Relaxed structures from a DFT study of OH adsorbed on Ir(111) precovered with 11.6 F per nm²

They can include metastable forms and reference structures, such as a clean host or a free molecule. Learned potentials proposed many of the starting structures, and made any amorphous part.

A slab (F12HIr96O), relaxed in rev-vdW-DF2 with the first 64 atoms held:
110
Lattice="10.9144 0 0 -5.4572 9.4522 0 0 0 27.5" pbc="T T F"
Ir 1.364 0.788 6
Ir 4.093 0.788 6
Ir 6.822 0.788 6
Ir 9.55 0.788 6
Ir 0 3.151 6
Ir 2.729 3.151 6
Ir 5.457 3.151 6
Ir 8.186 3.151 6
Ir -1.364 5.514 6
Ir 1.364 5.514 6
Ir 4.093 5.514 6
Ir 6.822 5.514 6
Ir -2.729 7.877 6
Ir 0 7.877 6
Ir 2.729 7.877 6
Ir 5.457 7.877 6
Ir 0 0 8.228
Ir 2.729 0 8.228
Ir 5.457 0 8.228
Ir 8.186 0 8.228
Ir -1.364 2.363 8.228
Ir 1.364 2.363 8.228
Ir 4.093 2.363 8.228
Ir 6.822 2.363 8.228
Ir -2.729 4.726 8.228
Ir 0 4.726 8.228
Ir 2.729 4.726 8.228
Ir 5.457 4.726 8.228
Ir -4.093 7.089 8.228
Ir -1.364 7.089 8.228
Ir 1.364 7.089 8.228
Ir 4.093 7.089 8.228
Ir 0 1.575 10.456
Ir 2.729 1.575 10.456
Ir 5.457 1.575 10.456
Ir 8.186 1.575 10.456
Ir -1.364 3.938 10.456
Ir 1.364 3.938 10.456
Ir 4.093 3.938 10.456
Ir 6.822 3.938 10.456
Ir -2.729 6.301 10.456
Ir 0 6.301 10.456
Ir 2.729 6.301 10.456
Ir 5.457 6.301 10.456
Ir -4.093 8.665 10.456
Ir -1.364 8.665 10.456
Ir 1.364 8.665 10.456
Ir 4.093 8.665 10.456
Ir 1.364 0.788 12.684
Ir 4.093 0.788 12.684
Ir 6.822 0.788 12.684
Ir 9.55 0.788 12.684
Ir 0 3.151 12.684
Ir 2.729 3.151 12.684
Ir 5.457 3.151 12.684
Ir 8.186 3.151 12.684
Ir -1.364 5.514 12.684
Ir 1.364 5.514 12.684
Ir 4.093 5.514 12.684
Ir 6.822 5.514 12.684
Ir -2.729 7.877 12.684
Ir 0 7.877 12.684
Ir 2.729 7.877 12.684
Ir 5.457 7.877 12.684
Ir 5.451 0.001 14.939
Ir -1.369 2.38 14.886
Ir 1.376 2.381 14.883
Ir 4.126 2.377 14.919
Ir 0.005 4.733 14.948
Ir 2.746 4.731 14.95
Ir 1.367 7.075 14.948
Ir -5.442 9.433 14.883
Ir -2.718 9.432 14.916
Ir 2.719 9.441 14.876
Ir 6.833 2.363 14.951
Ir -2.723 4.728 14.958
Ir 5.472 4.731 14.965
Ir -4.086 7.082 14.954
Ir -1.356 7.081 14.956
Ir 4.104 7.087 14.951
Ir 0.058 1.581 17.007
Ir 2.716 1.574 17.035
Ir 8.23 1.526 17.076
Ir 5.462 1.571 17.097
Ir -1.344 3.89 17.098
Ir 1.382 3.902 17.099
Ir 4.097 3.917 17.108
Ir 6.851 3.909 17.11
Ir -2.726 6.299 17.109
Ir 0.009 6.288 17.103
Ir 2.745 6.31 17.102
Ir 5.459 6.325 17.109
Ir -4.107 8.699 17.098
Ir -1.377 8.684 17.096
Ir 1.355 8.659 17.075
Ir 4.079 8.707 17.082
O 9.061 0.492 18.719
F 5.474 1.565 19.003
F -1.337 3.793 19.003
F 1.381 3.809 19.008
F 4.09 3.892 19.005
F 6.859 3.894 19.006
F -2.722 6.299 18.999
F 0.01 6.284 18.994
F 2.756 6.332 19.001
F 5.453 6.338 19.006
F -1.393 8.707 18.997
F 1.423 8.7 19.028
F -4.168 8.812 19.013
H 8.299 0.058 19.219

A slab (F12HIr96O), relaxed in rev-vdW-DF2 with the first 64 atoms held:
110
Lattice="10.9144 0 0 -5.4572 9.4522 0 0 0 27.5" pbc="T T F"
Ir 1.364 0.788 6
Ir 4.093 0.788 6
Ir 6.822 0.788 6
Ir 9.55 0.788 6
Ir 0 3.151 6
Ir 2.729 3.151 6
Ir 5.457 3.151 6
Ir 8.186 3.151 6
Ir -1.364 5.514 6
Ir 1.364 5.514 6
Ir 4.093 5.514 6
Ir 6.822 5.514 6
Ir -2.729 7.877 6
Ir 0 7.877 6
Ir 2.729 7.877 6
Ir 5.457 7.877 6
Ir 0 0 8.228
Ir 2.729 0 8.228
Ir 5.457 0 8.228
Ir 8.186 0 8.228
Ir -1.364 2.363 8.228
Ir 1.364 2.363 8.228
Ir 4.093 2.363 8.228
Ir 6.822 2.363 8.228
Ir -2.729 4.726 8.228
Ir 0 4.726 8.228
Ir 2.729 4.726 8.228
Ir 5.457 4.726 8.228
Ir -4.093 7.089 8.228
Ir -1.364 7.089 8.228
Ir 1.364 7.089 8.228
Ir 4.093 7.089 8.228
Ir 0 1.575 10.456
Ir 2.729 1.575 10.456
Ir 5.457 1.575 10.456
Ir 8.186 1.575 10.456
Ir -1.364 3.938 10.456
Ir 1.364 3.938 10.456
Ir 4.093 3.938 10.456
Ir 6.822 3.938 10.456
Ir -2.729 6.301 10.456
Ir 0 6.301 10.456
Ir 2.729 6.301 10.456
Ir 5.457 6.301 10.456
Ir -4.093 8.665 10.456
Ir -1.364 8.665 10.456
Ir 1.364 8.665 10.456
Ir 4.093 8.665 10.456
Ir 1.364 0.788 12.684
Ir 4.093 0.788 12.684
Ir 6.822 0.788 12.684
Ir 9.55 0.788 12.684
Ir 0 3.151 12.684
Ir 2.729 3.151 12.684
Ir 5.457 3.151 12.684
Ir 8.186 3.151 12.684
Ir -1.364 5.514 12.684
Ir 1.364 5.514 12.684
Ir 4.093 5.514 12.684
Ir 6.822 5.514 12.684
Ir -2.729 7.877 12.684
Ir 0 7.877 12.684
Ir 2.729 7.877 12.684
Ir 5.457 7.877 12.684
Ir 1.388 2.35 14.873
Ir 9.535 2.348 14.875
Ir -2.726 4.724 14.946
Ir 0.005 4.746 14.875
Ir 2.736 4.721 14.95
Ir 5.462 4.706 14.921
Ir -4.074 7.095 14.921
Ir 4.085 7.093 14.918
Ir -5.449 9.448 14.95
Ir 4.104 2.353 14.951
Ir 6.82 2.354 14.95
Ir -1.357 7.095 14.95
Ir 1.366 7.094 14.951
Ir -2.715 9.448 14.951
Ir 0.006 9.448 14.961
Ir 2.725 9.448 14.951
Ir 0.005 1.576 17.046
Ir -1.354 3.932 17.035
Ir 1.366 3.934 17.045
Ir 5.465 6.297 17.045
Ir 2.713 1.584 17.089
Ir 5.463 1.578 17.109
Ir 8.215 1.582 17.096
Ir 4.096 3.949 17.106
Ir 6.834 3.95 17.101
Ir -2.733 6.284 17.101
Ir 0.009 6.273 17.096
Ir 2.752 6.284 17.101
Ir -4.1 8.657 17.106
Ir -1.364 8.658 17.109
Ir 1.378 8.656 17.104
Ir 4.119 8.653 17.101
O 0.01 3.144 18.552
F 5.467 1.577 19.001
F 2.596 1.652 19.002
F 8.331 1.65 19.007
F 4.096 3.964 19.013
F 6.845 3.965 19.008
F 0.008 6.138 19.007
F -2.74 6.268 19.008
F 2.76 6.266 19.008
F -4.114 8.649 19.013
F -1.361 8.656 19.001
F 1.382 8.655 18.997
F 4.14 8.656 19.009
H 0.015 3.141 19.537

A slab (F12HIr96O), relaxed in rev-vdW-DF2 with the first 64 atoms held:
110
Lattice="10.9144 0 0 -5.4572 9.4522 0 0 0 27.5" pbc="T T F"
Ir 1.364 0.788 6
Ir 4.093 0.788 6
Ir 6.822 0.788 6
Ir 9.55 0.788 6
Ir 0 3.151 6
Ir 2.729 3.151 6
Ir 5.457 3.151 6
Ir 8.186 3.151 6
Ir -1.364 5.514 6
Ir 1.364 5.514 6
Ir 4.093 5.514 6
Ir 6.822 5.514 6
Ir -2.729 7.877 6
Ir 0 7.877 6
Ir 2.729 7.877 6
Ir 5.457 7.877 6
Ir 0 0 8.228
Ir 2.729 0 8.228
Ir 5.457 0 8.228
Ir 8.186 0 8.228
Ir -1.364 2.363 8.228
Ir 1.364 2.363 8.228
Ir 4.093 2.363 8.228
Ir 6.822 2.363 8.228
Ir -2.729 4.726 8.228
Ir 0 4.726 8.228
Ir 2.729 4.726 8.228
Ir 5.457 4.726 8.228
Ir -4.093 7.089 8.228
Ir -1.364 7.089 8.228
Ir 1.364 7.089 8.228
Ir 4.093 7.089 8.228
Ir 0 1.575 10.456
Ir 2.729 1.575 10.456
Ir 5.457 1.575 10.456
Ir 8.186 1.575 10.456
Ir -1.364 3.938 10.456
Ir 1.364 3.938 10.456
Ir 4.093 3.938 10.456
Ir 6.822 3.938 10.456
Ir -2.729 6.301 10.456
Ir 0 6.301 10.456
Ir 2.729 6.301 10.456
Ir 5.457 6.301 10.456
Ir -4.093 8.665 10.456
Ir -1.364 8.665 10.456
Ir 1.364 8.665 10.456
Ir 4.093 8.665 10.456
Ir 1.364 0.788 12.684
Ir 4.093 0.788 12.684
Ir 6.822 0.788 12.684
Ir 9.55 0.788 12.684
Ir 0 3.151 12.684
Ir 2.729 3.151 12.684
Ir 5.457 3.151 12.684
Ir 8.186 3.151 12.684
Ir -1.364 5.514 12.684
Ir 1.364 5.514 12.684
Ir 4.093 5.514 12.684
Ir 6.822 5.514 12.684
Ir -2.729 7.877 12.684
Ir 0 7.877 12.684
Ir 2.729 7.877 12.684
Ir 5.457 7.877 12.684
Ir 1.371 7.085 14.844
Ir 0.015 0.004 14.944
Ir 2.721 0.015 14.917
Ir 5.481 0.01 14.917
Ir 8.203 0.008 14.932
Ir 0.005 4.695 14.914
Ir 2.742 4.725 14.947
Ir 8.186 4.715 14.949
Ir -4.09 7.086 14.947
Ir -1.382 7.077 14.877
Ir 4.112 7.089 14.929
Ir -1.358 2.358 14.955
Ir 1.379 2.366 14.956
Ir 4.105 2.363 14.959
Ir 6.832 2.363 14.954
Ir 5.462 4.724 14.954
Ir -0.026 6.315 17.009
Ir -1.322 8.635 17.033
Ir 5.476 1.525 17.108
Ir 0.019 1.576 17.105
Ir 2.758 1.555 17.103
Ir 8.188 1.551 17.105
Ir -1.345 3.948 17.102
Ir 6.826 3.935 17.102
Ir 1.369 3.974 17.099
Ir 4.086 3.955 17.105
Ir -2.694 6.315 17.097
Ir 2.678 6.336 17.08
Ir 5.45 6.304 17.101
Ir 1.346 8.6 17.103
Ir -4.051 8.66 17.097
Ir 4.125 8.672 17.073
O 1.942 7.401 18.735
F 2.766 1.544 19
F 5.467 1.461 19.015
F 8.184 1.518 19.003
F 0.028 1.579 18.996
F 6.831 3.933 18.994
F -1.333 3.97 18.998
F 4.079 3.958 19.001
F 1.367 4.062 19.003
F 5.427 6.311 19
F -2.613 6.356 19.006
F 4.096 8.647 19.024
F -4.024 8.658 18.996
H 2.716 7.849 19.204

A slab (F12HIr96O), relaxed in rev-vdW-DF2 with the first 64 atoms held:
110
Lattice="10.9144 0 0 -5.4572 9.4522 0 0 0 27.5" pbc="T T F"
Ir 1.364 0.788 6
Ir 4.093 0.788 6
Ir 6.822 0.788 6
Ir 9.55 0.788 6
Ir 0 3.151 6
Ir 2.729 3.151 6
Ir 5.457 3.151 6
Ir 8.186 3.151 6
Ir -1.364 5.514 6
Ir 1.364 5.514 6
Ir 4.093 5.514 6
Ir 6.822 5.514 6
Ir -2.729 7.877 6
Ir 0 7.877 6
Ir 2.729 7.877 6
Ir 5.457 7.877 6
Ir 0 0 8.228
Ir 2.729 0 8.228
Ir 5.457 0 8.228
Ir 8.186 0 8.228
Ir -1.364 2.363 8.228
Ir 1.364 2.363 8.228
Ir 4.093 2.363 8.228
Ir 6.822 2.363 8.228
Ir -2.729 4.726 8.228
Ir 0 4.726 8.228
Ir 2.729 4.726 8.228
Ir 5.457 4.726 8.228
Ir -4.093 7.089 8.228
Ir -1.364 7.089 8.228
Ir 1.364 7.089 8.228
Ir 4.093 7.089 8.228
Ir 0 1.575 10.456
Ir 2.729 1.575 10.456
Ir 5.457 1.575 10.456
Ir 8.186 1.575 10.456
Ir -1.364 3.938 10.456
Ir 1.364 3.938 10.456
Ir 4.093 3.938 10.456
Ir 6.822 3.938 10.456
Ir -2.729 6.301 10.456
Ir 0 6.301 10.456
Ir 2.729 6.301 10.456
Ir 5.457 6.301 10.456
Ir -4.093 8.665 10.456
Ir -1.364 8.665 10.456
Ir 1.364 8.665 10.456
Ir 4.093 8.665 10.456
Ir 1.364 0.788 12.684
Ir 4.093 0.788 12.684
Ir 6.822 0.788 12.684
Ir 9.55 0.788 12.684
Ir 0 3.151 12.684
Ir 2.729 3.151 12.684
Ir 5.457 3.151 12.684
Ir 8.186 3.151 12.684
Ir -1.364 5.514 12.684
Ir 1.364 5.514 12.684
Ir 4.093 5.514 12.684
Ir 6.822 5.514 12.684
Ir -2.729 7.877 12.684
Ir 0 7.877 12.684
Ir 2.729 7.877 12.684
Ir 5.457 7.877 12.684
Ir 5.452 0 14.948
Ir 1.396 2.357 14.881
Ir 9.548 2.36 14.858
Ir 0.008 4.751 14.879
Ir 1.371 7.084 14.943
Ir -5.439 9.435 14.902
Ir 2.715 9.434 14.878
Ir 4.112 2.362 14.954
Ir 6.828 2.358 14.954
Ir -2.721 4.718 14.958
Ir 2.743 4.721 14.96
Ir 5.47 4.721 14.97
Ir -4.086 7.079 14.956
Ir -1.364 7.094 14.951
Ir 4.106 7.082 14.953
Ir -2.716 9.444 14.951
Ir 0.025 1.573 16.99
Ir -1.336 3.911 17.046
Ir 8.237 1.536 17.092
Ir 2.71 1.59 17.092
Ir 5.48 1.572 17.105
Ir 1.35 3.937 17.05
Ir 4.091 3.932 17.114
Ir 6.873 3.904 17.114
Ir -2.718 6.282 17.105
Ir 0.01 6.278 17.09
Ir 2.739 6.298 17.106
Ir 5.458 6.317 17.113
Ir -4.118 8.677 17.101
Ir -1.369 8.665 17.104
Ir 1.356 8.653 17.076
Ir 4.07 8.7 17.088
O 9.05 0.483 18.732
F 0.007 3.429 18.729
F 2.603 1.643 18.997
F 5.499 1.565 19.005
F 4.075 3.931 19.01
F 6.923 3.877 19.019
F 0.008 6.218 18.993
F -2.703 6.266 19.002
F 2.735 6.302 19.011
F 5.453 6.322 19.01
F -4.193 8.735 19.005
F -1.373 8.665 18.996
F 1.417 8.686 19.031
H 8.28 0.045 19.218

A slab (F12HIr96O), relaxed in rev-vdW-DF2 with the first 64 atoms held:
110
Lattice="10.9144 0 0 -5.4572 9.4522 0 0 0 27.5" pbc="T T F"
Ir 1.364 0.788 6
Ir 4.093 0.788 6
Ir 6.822 0.788 6
Ir 9.55 0.788 6
Ir 0 3.151 6
Ir 2.729 3.151 6
Ir 5.457 3.151 6
Ir 8.186 3.151 6
Ir -1.364 5.514 6
Ir 1.364 5.514 6
Ir 4.093 5.514 6
Ir 6.822 5.514 6
Ir -2.729 7.877 6
Ir 0 7.877 6
Ir 2.729 7.877 6
Ir 5.457 7.877 6
Ir 0 0 8.228
Ir 2.729 0 8.228
Ir 5.457 0 8.228
Ir 8.186 0 8.228
Ir -1.364 2.363 8.228
Ir 1.364 2.363 8.228
Ir 4.093 2.363 8.228
Ir 6.822 2.363 8.228
Ir -2.729 4.726 8.228
Ir 0 4.726 8.228
Ir 2.729 4.726 8.228
Ir 5.457 4.726 8.228
Ir -4.093 7.089 8.228
Ir -1.364 7.089 8.228
Ir 1.364 7.089 8.228
Ir 4.093 7.089 8.228
Ir 0 1.575 10.456
Ir 2.729 1.575 10.456
Ir 5.457 1.575 10.456
Ir 8.186 1.575 10.456
Ir -1.364 3.938 10.456
Ir 1.364 3.938 10.456
Ir 4.093 3.938 10.456
Ir 6.822 3.938 10.456
Ir -2.729 6.301 10.456
Ir 0 6.301 10.456
Ir 2.729 6.301 10.456
Ir 5.457 6.301 10.456
Ir -4.093 8.665 10.456
Ir -1.364 8.665 10.456
Ir 1.364 8.665 10.456
Ir 4.093 8.665 10.456
Ir 1.364 0.788 12.684
Ir 4.093 0.788 12.684
Ir 6.822 0.788 12.684
Ir 9.55 0.788 12.684
Ir 0 3.151 12.684
Ir 2.729 3.151 12.684
Ir 5.457 3.151 12.684
Ir 8.186 3.151 12.684
Ir -1.364 5.514 12.684
Ir 1.364 5.514 12.684
Ir 4.093 5.514 12.684
Ir 6.822 5.514 12.684
Ir -2.729 7.877 12.684
Ir 0 7.877 12.684
Ir 2.729 7.877 12.684
Ir 5.457 7.877 12.684
Ir 0.006 0.003 14.947
Ir 1.348 2.361 14.916
Ir 4.115 2.37 14.922
Ir 2.716 4.714 14.871
Ir 5.486 4.718 14.871
Ir 4.098 7.108 14.874
Ir -2.721 9.428 14.921
Ir 8.188 0.006 14.953
Ir 6.837 2.354 14.951
Ir 9.549 2.358 14.957
Ir -2.715 4.721 14.955
Ir -0.005 4.725 14.952
Ir -4.088 7.081 14.954
Ir -1.356 7.082 14.957
Ir 1.366 7.087 14.953
Ir 0.005 9.447 14.952
Ir 2.743 1.588 17.038
Ir 4.087 3.918 17.05
Ir 2.744 6.288 17.038
Ir 5.454 6.292 17.042
Ir 0.032 1.57 17.1
Ir 5.434 1.587 17.104
Ir 8.186 1.569 17.108
Ir -1.355 3.936 17.108
Ir 1.403 3.923 17.093
Ir 6.804 3.944 17.092
Ir -2.736 6.297 17.109
Ir 0.028 6.291 17.106
Ir 1.378 8.649 17.103
Ir 4.105 8.638 17.095
Ir -4.084 8.664 17.104
Ir -1.368 8.678 17.103
O 4.101 5.513 18.552
F 0.06 1.571 19.001
F 5.369 1.625 19.014
F 8.188 1.567 19.001
F -1.35 3.932 19
F 1.549 3.948 19.015
F 6.688 4.011 19.003
F -2.756 6.295 19.007
F 0.061 6.285 19.005
F 4.106 8.5 19.006
F 1.391 8.63 19.003
F -4.085 8.655 19.009
F -1.378 8.696 19.002
H 4.1 5.551 19.535
